Relaxed crystal structures

Cs2PbSn (Cmm2), relaxed in r2SCAN:
{"group": "Cmm2", "cell": {"a": 10.54, "b": 10.719, "c": 7.513}, "sites": [["Sn", "4d", 0.1409, 0, 0.14], ["Pb", "4e", 0, 0.1455, 0.8531], ["Cs", "4d", 0.3015, 0, 0.6951], ["Cs", "4e", 0, 0.3005, 0.2973]]}

Cs2PbSn (C2), relaxed in r2SCAN:
{"group": "C2", "cell": {"a": 15.051, "b": 7.942, "c": 10.924, "beta": 139.39}, "sites": [["Sn", "4c", 0.0342, 0.134, 0.9022], ["Pb", "4c", 0.1584, 0.8763, 0.1976], ["Cs", "4c", 0.0857, 0.5792, 0.8213], ["Cs", "4c", 0.2802, 0.4238, 0.3736]]}

Cs2PtSn (Cmcm), relaxed in r2SCAN:
{"group": "Cmcm", "cell": {"a": 11.976, "b": 7.472, "c": 7.945}, "sites": [["Cs", "8g", 0.1621, 0.7147, 0.25], ["Pt", "4a", 0, 0, 0], ["Sn", "4c", 0, 0.2159, 0.25]]}

Cs2ZnSn (I4/m), relaxed in r2SCAN:
{"group": "I4/m", "cell": {"a": 14.817, "c": 6.957}, "sites": [["Sn", "8h", 0.2247, 0.0926, 0], ["Zn", "8h", 0.0529, 0.1263, 0], ["Cs", "8h", 0.3998, 0.3025, 0], ["Cs", "8h", 0.6389, 0.1349, 0]]}

Cs2ZnSn (Pmma), relaxed in r2SCAN:
{"group": "Pmma", "cell": {"a": 7.051, "b": 6.674, "c": 9.213}, "sites": [["Zn", "2a", 0, 0, 0], ["Sn", "2e", 0.25, 0, 0.2016], ["Cs", "2f", 0.25, 0.5, 0.9032], ["Cs", "2e", 0.25, 0, 0.6236]]}
